Relaxed crystal structures

Li3Mn4O7 (R3), relaxed in r2SCAN:
{"group": "R3", "cell": {"a": 7.781, "c": 7.246}, "sites": [["Li", "9b", 0.2811, 0.4249, 0.987], ["Mn", "3a", 0, 0, 0.0018], ["Mn", "9b", 0.7221, 0.5772, 0.9813], ["O", "3a", 0, 0, 0.5079], ["O", "9b", 0.036, 0.2537, 0.1494], ["O", "9b", 0.9683, 0.7694, 0.8058]]}

LiMnO2 (C2), relaxed in r2SCAN:
{"group": "C2", "cell": {"a": 9.836, "b": 3.046, "c": 4.925, "beta": 104.84}, "sites": [["Li", "4c", 0.6264, 0.469, 0.3855], ["Mn", "4c", 0.8781, 0.4413, 0.1345], ["O", "2a", 0, 0.0303, 0], ["O", "2b", 0, 0.4655, 0.5], ["O", "4c", 0.7555, 0.8912, 0.2265]]}

LiMnO2 (P1), relaxed in r2SCAN:
{"group": "P1", "cell": {"a": 5.099, "b": 5.965, "c": 6.443, "alpha": 76.35, "beta": 104.36, "gamma": 106.89}, "sites": [["Li", "1a", 0.609, 0.08, 0.217], ["Li", "1a", 0.7843, 0.2863, 0.5847], ["Li", "1a", 0.6067, 0.5893, 0.2215], ["Li", "1a", 0.1905, 0.6653, 0.4021], ["Li", "1a", 0.7775, 0.7818, 0.581], ["Mn", "1a", -0.0084, -0.0345, 0.0034], ["Mn", "1a", 0.1942, 0.1711, 0.4015], ["Mn", "1a", 0.4013, 0.376, 0.7993], ["Mn", "1a", -0.0064, 0.4672, 0.0022], ["Mn", "1a", 0.3929, 0.8704, 0.7994], ["O", "1a", 0.4671, 0.9805, 0.5118], ["O", "1a", 0.0965, 0.0437, 0.7181], ["O", "1a", 0.6952, 0.2047, 0.9007], ["O", "1a", 0.2899, 0.2473, 0.0816], ["O", "1a", 0.9229, 0.3643, 0.2922], ["O", "1a", 0.4671, 0.4473, 0.5067], ["O", "1a", 0.1034, 0.5447, 0.7204], ["O", "1a", 0.6907, 0.7032, 0.8999], ["O", "1a", 0.2815, 0.7475, 0.0791], ["O", "1a", 0.916, 0.8976, 0.292]]}

Li2FeO3 (Cmc21), relaxed in r2SCAN:
{"group": "Cmc2_1", "cell": {"a": 10.06, "b": 5.168, "c": 4.817}, "sites": [["Li", "8b", 0.1712, 0.3324, 0], ["Fe", "4a", 0, 0.1832, 0.4944], ["O", "8b", 0.1561, 0.2982, 0.411], ["O", "4a", 0, 0.1639, 0.8666]]}

Li4Mn3O7 (P1), relaxed in r2SCAN:
{"group": "P1", "cell": {"a": 5.009, "b": 5.049, "c": 4.969, "alpha": 100.68, "beta": 98.56, "gamma": 98.85}, "sites": [["Li", "1a", 0, 0, 0], ["Li", "1a", 0.2626, 0.1186, 0.5508], ["Li", "1a", 0.1336, 0.5628, 0.2663], ["Li", "1a", 0.5469, 0.2608, 0.1287], ["Mn", "1a", 0.708, 0.8426, 0.4145], ["Mn", "1a", 0.4041, 0.7079, 0.8445], ["Mn", "1a", 0.8464, 0.411, 0.7099], ["O", "1a", 0.52, 0.5116, 0.512], ["O", "1a", 0.1867, 0.3719, 0.8991], ["O", "1a", 0.8943, 0.1786, 0.3699], ["O", "1a", 0.6205, 0.0318, 0.7604], ["O", "1a", 0.3494, 0.9028, 0.1763], ["O", "1a", 0.0751, 0.766, 0.633], ["O", "1a", 0.7465, 0.625, 0.0506]]}

LiMnO2 (C2), relaxed in r2SCAN:
{"group": "C2", "cell": {"a": 5.8, "b": 11.594, "c": 5.094, "beta": 124.5}, "sites": [["Li", "2a", 0, 0, 0], ["Li", "2a", 0, 0.2416, 0], ["Li", "2a", 0, 0.7453, 0], ["Li", "2b", 0, 0.6251, 0.5], ["Mn", "2a", 0, 0.501, 0], ["Mn", "2b", 0, 0.1229, 0.5], ["Mn", "2b", 0, 0.3742, 0.5], ["Mn", "2b", 0, 0.8638, 0.5], ["O", "4c", 0.2179, 0.3796, 0.9662], ["O", "4c", 0.2359, 0.9903, 0.4868], ["O", "4c", 0.2432, 0.1169, 0.9563], ["O", "4c", 0.2499, 0.2502, 0.5013]]}

Li4Mn5O9 (P1), relaxed in r2SCAN:
{"group": "P1", "cell": {"a": 5.121, "b": 5.111, "c": 6.636, "alpha": 97.82, "beta": 105.06, "gamma": 80.72}, "sites": [["Li", "1a", 0.175, 0.47, 0.884], ["Li", "1a", 0.5047, 0.1504, 0.2201], ["Li", "1a", 0.6015, 0.361, 0.6739], ["Li", "1a", 0.8326, 0.7936, 0.5672], ["Mn", "1a", 0.9559, 0.0363, 0.9975], ["Mn", "1a", 0.0496, 0.255, 0.4574], ["Mn", "1a", 0.2908, 0.6843, 0.3414], ["Mn", "1a", 0.3896, 0.9109, 0.7794], ["Mn", "1a", 0.7219, 0.5835, 0.1079], ["O", "1a", 0.0282, 0.1236, 0.7385], ["O", "1a", 0.1281, 0.3753, 0.1803], ["O", "1a", 0.2175, 0.5747, 0.6132], ["O", "1a", 0.3239, 0.8242, 0.0421], ["O", "1a", 0.432, 1.0007, 0.515], ["O", "1a", 0.5942, 0.2483, 0.9526], ["O", "1a", 0.6632, 0.4846, 0.3713], ["O", "1a", 0.7457, 0.7043, 0.8449], ["O", "1a", 0.9122, 0.9117, 0.2638]]}

Li3Ni4O7 (R3), relaxed in r2SCAN:
{"group": "R3", "cell": {"a": 7.581, "c": 7.066}, "sites": [["Li", "9b", 0.2844, 0.4301, 0.987], ["Ni", "3a", 0, 0, -0.005], ["Ni", "9b", 0.7108, 0.5742, 0.9896], ["O", "3a", 0, 0, 0.5249], ["O", "9b", 0.0362, 0.2389, 0.1425], ["O", "9b", 0.9245, 0.7533, 0.8222]]}
